Relaxed structures from a DFT study of Ge on Si's site next to a vacancy of N in Si3N4 (P63/m); on the N site with 3 Si at 1.73 to 1.74 Å

They can include metastable forms, forms that only their symmetry keeps from distorting, and reference structures, such as a clean host or a free molecule. Many lattices were held, and may come from another functional. Learned potentials proposed many of the starting structures, and made any amorphous part.

A supercell with the defect (1 Ge, 95 N and 71 Si atoms, charge -3), relaxed in r2SCAN:
167
Lattice="0 -13.173 0 11.4082 -6.5865 0 -3.8027 6.5865 11.6245" pbc="T T T"
N 8.635 -15.353 0.715
Si 5.304 -14.718 0.72
Si 10.026 -14.32 0.72
N 5.253 -12.961 0.726
N 8.993 -11.203 0.723
N 1.431 -11.135 0.728
Si -0.174 -10.51 0.727
Si 7.405 -10.505 0.725
N -0.001 -8.778 0.727
N 7.617 -8.79 0.729
N 4.828 -8.725 0.738
Si 1.589 -8.097 0.732
Si 9.234 -8.136 0.725
Si 6.254 -7.739 0.732
N 1.393 -6.377 0.727
N 9.004 -6.398 0.725
N 5.179 -4.712 0.727
Si 3.616 -3.868 0.724
N 3.842 -2.263 0.719
Ge 1.024 -0.939 0.726
N 10.408 -17.592 2.179
Si 7.805 -15.842 2.158
N 6.248 -15.124 2.173
N 9.995 -13.365 2.168
Si 5.175 -12.025 2.167
Si 2.241 -11.662 2.198
Si 9.845 -11.624 2.179
N 6.593 -10.995 2.18
N 3.828 -10.943 2.189
Si 4.02 -9.242 2.184
N 9.994 -8.637 2.205
N 2.437 -8.529 2.185
N 6.233 -6.803 2.197
Si 1.388 -5.421 2.182
Si 9.002 -5.442 2.173
Si 6.021 -5.079 2.172
N 0.021 -4.381 2.219
N 2.799 -4.441 2.179
N 7.619 -4.395 2.174
Si 0.302 -2.613 2.228
N 2.415 -13.309 2.279
N 8.632 -15.352 3.607
Si 5.388 -14.692 3.606
Si 10.022 -14.318 3.613
N 5.238 -12.961 3.635
N 8.981 -11.208 3.636
Si -0.197 -10.489 3.634
Si 7.398 -10.505 3.631
N -0.007 -8.769 3.624
N 4.82 -8.741 3.644
Si 1.589 -8.102 3.636
Si 9.203 -8.129 3.635
Si 6.235 -7.744 3.644
N 1.404 -6.382 3.641
N 9.029 -6.393 3.633
N 5.18 -4.622 3.626
Si 3.59 -3.896 3.614
Si 2.422 -1.129 3.611
N 1.399 -11.121 3.657
N 7.601 -8.79 3.665
N 3.808 -2.192 3.664
N 1.041 -2.183 3.762
Si 7.812 -2.673 5.047
Si 5.186 -12.019 5.079
Si 2.214 -11.655 5.085
N 3.811 -10.972 5.094
N 6.589 -10.995 5.09
Si 4.012 -9.258 5.087
N 2.433 -8.545 5.091
N -1.415 -6.791 5.067
N 6.202 -6.788 5.095
Si 1.384 -5.43 5.088
Si 8.993 -5.435 5.078
Si -1.59 -5.068 5.086
Si 6.013 -5.062 5.075
N -0.001 -4.397 5.123
N 2.793 -4.423 5.082
N 7.609 -4.394 5.065
Si 0.213 -2.677 5.141
N -1.384 -1.982 5.109
N 6.229 -1.972 5.069
N 2.4 -0.196 5.121
N -1.012 2.171 5.085
N 8.624 -15.352 6.481
N 5.222 -12.968 6.536
N 1.384 -11.193 6.549
N 8.98 -11.199 6.536
Si -0.204 -10.499 6.542
Si 7.399 -10.499 6.542
N -0.001 -8.783 6.518
N 4.822 -8.759 6.54
Si 1.59 -8.105 6.544
Si 9.196 -8.105 6.55
Si -1.386 -7.739 6.522
Si 6.223 -7.739 6.544
N 1.414 -6.381 6.542
N 9.016 -6.381 6.536
N 5.176 -4.615 6.53
Si 3.589 -3.91 6.531
N 3.797 -2.195 6.54
Si 5.39 -1.524 6.52
Si 2.416 -1.149 6.548
N 7.602 -8.78 6.556
N 1.014 -2.171 6.594
N -1.403 -6.787 7.95
Si 7.818 -2.675 7.933
Si 5.192 -12.025 7.994
N 3.811 -10.979 7.992
N 6.589 -10.995 7.994
Si 4.013 -9.261 7.994
N 2.434 -8.554 7.99
N 6.187 -6.788 7.99
Si 1.381 -5.433 7.998
Si -1.592 -5.073 7.997
Si 6.015 -5.062 7.984
N 0.003 -4.388 8.004
N 2.787 -4.414 7.985
N 7.604 -4.397 7.951
Si 0.206 -2.674 8.027
N -1.377 -1.961 8.004
N 6.222 -1.983 7.964
N 2.403 -0.2 8.004
Si -2.417 1.159 7.991
Si 2.213 1.522 8.001
N -1.005 2.162 7.991
N -2.759 4.401 9.313
Si 7.407 -10.487 9.447
N 0.01 -8.78 9.4
N 4.828 -8.764 9.439
Si 6.217 -7.729 9.45
N 1.435 -6.376 9.441
N 5.178 -4.622 9.434
N -2.409 -4.538 9.425
Si 3.592 -3.92 9.443
N 3.797 -2.205 9.42
Si 5.399 -1.545 9.438
Si 2.431 -1.157 9.447
N -2.401 0.206 9.438
N 5.228 0.193 9.441
N 7.596 -8.766 9.452
Si 1.59 -8.106 9.457
Si -1.376 -7.717 9.461
N 1.016 -2.153 9.464
Si -2.216 -1.513 9.455
N 1.383 1.968 9.453
Si -0.208 2.689 9.46
N -1.384 -6.724 10.792
Si -3.5 3.974 10.848
Si 5.2 -12.029 10.901
N 3.818 -10.981 10.89
N 6.604 -11.004 10.899
Si 4.004 -9.255 10.894
N 2.448 -8.537 10.891
N 6.19 -6.778 10.895
Si 1.371 -5.44 10.909
Si -1.562 -5.078 10.882
Si 6.041 -5.036 10.891
N 0.024 -4.357 10.901
N 2.79 -4.41 10.895
N 7.626 -4.381 10.856
Si 0.216 -2.657 10.917
N 6.192 -2.05 10.869
N -1.368 -1.943 10.905
N 2.432 -0.216 10.894
Si -2.415 1.167 10.897
Si 2.221 1.507 10.907
N -1.002 2.144 10.893
